Relaxed structures: Ibam SiS2(100) on P63/mmc MoS2(0001)

1 cell of SiS2(100) on 6 of MoS2(0001), with [001] along [1-100]; the film is strained by +0.3% and −0.5% in the plane and −0.2% along its normal. The learned potential PET-MAD placed the film on the substrate, for up to three pairs of terminations. DFT then relaxed up to 6 Å on each side of the interface, with the rest of the substrate held and the rest of the film rigid, and the same atoms of each slab alone.

The interface (24 Mo, 76 S and 14 Si atoms), relaxed in r2SCAN+rVV10:
114
Lattice="0 5.4989 0 -9.5243 0 0 0 0 57.6" pbc="T T F"
S -7.938 0.918 6.882
S -4.763 0.918 6.882
S -1.589 0.918 6.882
S -6.351 3.667 6.882
S -3.176 3.667 6.882
S -0.001 3.667 6.882
Mo -6.352 1.833 8.438
Mo -3.177 1.833 8.438
Mo -0.002 1.833 8.438
Mo -7.939 4.583 8.438
Mo -4.764 4.583 8.438
Mo -1.59 4.583 8.438
S -7.939 0.918 9.993
S -4.764 0.918 9.993
S -1.589 0.918 9.993
S -6.352 3.668 9.993
S -3.177 3.668 9.993
S -0.002 3.668 9.993
S -6.349 1.833 13.043
S -3.175 1.833 13.043
S 0 1.833 13.043
S -7.937 4.582 13.043
S -4.762 4.582 13.043
S -1.587 4.582 13.043
Mo -7.937 0.916 14.599
Mo -4.762 0.916 14.599
Mo -1.587 0.916 14.599
Mo -6.349 3.666 14.599
Mo -3.175 3.666 14.599
Mo 0 3.666 14.599
S -6.349 1.833 16.154
S -3.175 1.833 16.154
S 0 1.833 16.154
S -7.937 4.582 16.154
S -4.762 4.582 16.154
S -1.587 4.582 16.154
S -7.937 0.916 19.244
S -4.762 0.916 19.244
S -1.587 0.916 19.244
S -6.349 3.666 19.244
S -3.175 3.666 19.244
S 0 3.666 19.244
Mo -6.349 1.833 20.8
Mo -3.175 1.833 20.8
Mo 0 1.833 20.8
Mo -7.937 4.582 20.8
Mo -4.762 4.582 20.8
Mo -1.587 4.582 20.8
S -7.937 0.916 22.356
S -4.762 0.916 22.356
S -1.587 0.916 22.356
S -6.349 3.666 22.356
S -3.175 3.666 22.356
S 0 3.666 22.356
S -9.523 1.833 25.397
S -6.346 1.832 25.399
S -3.172 1.83 25.4
S -7.934 4.582 25.397
S -4.762 4.58 25.401
S -1.587 4.58 25.399
Mo -7.936 0.916 26.952
Mo -4.76 0.912 26.954
Mo -1.585 0.914 26.956
Mo -9.522 3.666 26.952
Mo -6.349 3.663 26.955
Mo -3.175 3.661 26.954
S -9.522 1.84 28.508
S -6.346 1.827 28.507
S -3.173 1.83 28.513
S -7.936 4.589 28.508
S -4.762 4.579 28.513
S -1.589 4.575 28.507
S -0.359 0.136 31.583
S -7.599 2.887 31.582
Si -8.736 1.507 32.737
Si -8.746 4.256 32.739
S -7.586 0.131 33.885
S -0.374 2.879 33.882
S -2.861 0.12 34.378
S -5.099 2.869 34.376
Si -3.983 1.494 35.558
Si -3.98 4.242 35.558
S -5.112 0.118 36.726
S -2.849 2.867 36.728
S -0.351 0.102 37.166
S -7.608 2.851 37.165
Si -8.742 1.477 38.332
Si -8.742 4.225 38.331
S -7.611 0.102 39.5
S -0.35 2.852 39.5
S -2.846 0.101 39.95
S -5.113 2.851 39.951
Si -3.98 1.476 41.117
Si -3.98 4.226 41.117
S -5.112 0.102 42.286
S -2.849 2.851 42.286
S -0.351 0.102 42.736
S -7.608 2.851 42.736
Si -8.742 1.477 43.903
Si -8.742 4.225 43.902
S -7.611 0.102 45.071
S -0.35 2.852 45.071
S -2.853 0.115 45.514
S -5.121 2.863 45.523
Si -3.983 1.488 46.686
Si -3.984 4.239 46.685
S -5.105 0.114 47.864
S -2.857 2.865 47.858
S -0.377 0.122 48.4
S -7.605 2.872 48.388
Si -8.747 1.497 49.546
Si -8.748 4.246 49.547
S -7.604 0.123 50.704
S -0.353 2.871 50.718

The strained slab of Ibam SiS2(100) alone (28 S and 14 Si atoms), relaxed in r2SCAN+rVV10:
42
Lattice="0 5.4989 0 -9.5243 0 0 0 0 33.6" pbc="T T F"
S -0.352 0.127 7.206
S -7.61 2.876 7.214
Si -8.747 1.501 8.373
Si -8.748 4.251 8.373
S -7.601 0.126 9.534
S -0.377 2.876 9.525
S -2.854 0.118 10.062
S -5.103 2.868 10.059
Si -3.98 1.492 11.237
Si -3.979 4.242 11.237
S -5.115 0.117 12.405
S -2.847 2.867 12.409
S -0.351 0.102 12.848
S -7.608 2.851 12.847
Si -8.742 1.477 14.015
Si -8.742 4.225 14.014
S -7.611 0.102 15.183
S -0.35 2.852 15.183
S -2.846 0.101 15.633
S -5.113 2.851 15.634
Si -3.98 1.476 16.799
Si -3.98 4.226 16.8
S -5.112 0.102 17.968
S -2.849 2.851 17.968
S -0.351 0.102 18.419
S -7.608 2.851 18.418
Si -8.742 1.477 19.585
Si -8.742 4.225 19.585
S -7.611 0.102 20.753
S -0.35 2.852 20.753
S -2.853 0.115 21.197
S -5.121 2.863 21.206
Si -3.983 1.488 22.368
Si -3.984 4.239 22.367
S -5.105 0.114 23.547
S -2.857 2.865 23.54
S -0.377 0.122 24.082
S -7.605 2.872 24.07
Si -8.747 1.497 25.229
Si -8.748 4.246 25.23
S -7.604 0.123 26.387
S -0.353 2.871 26.401
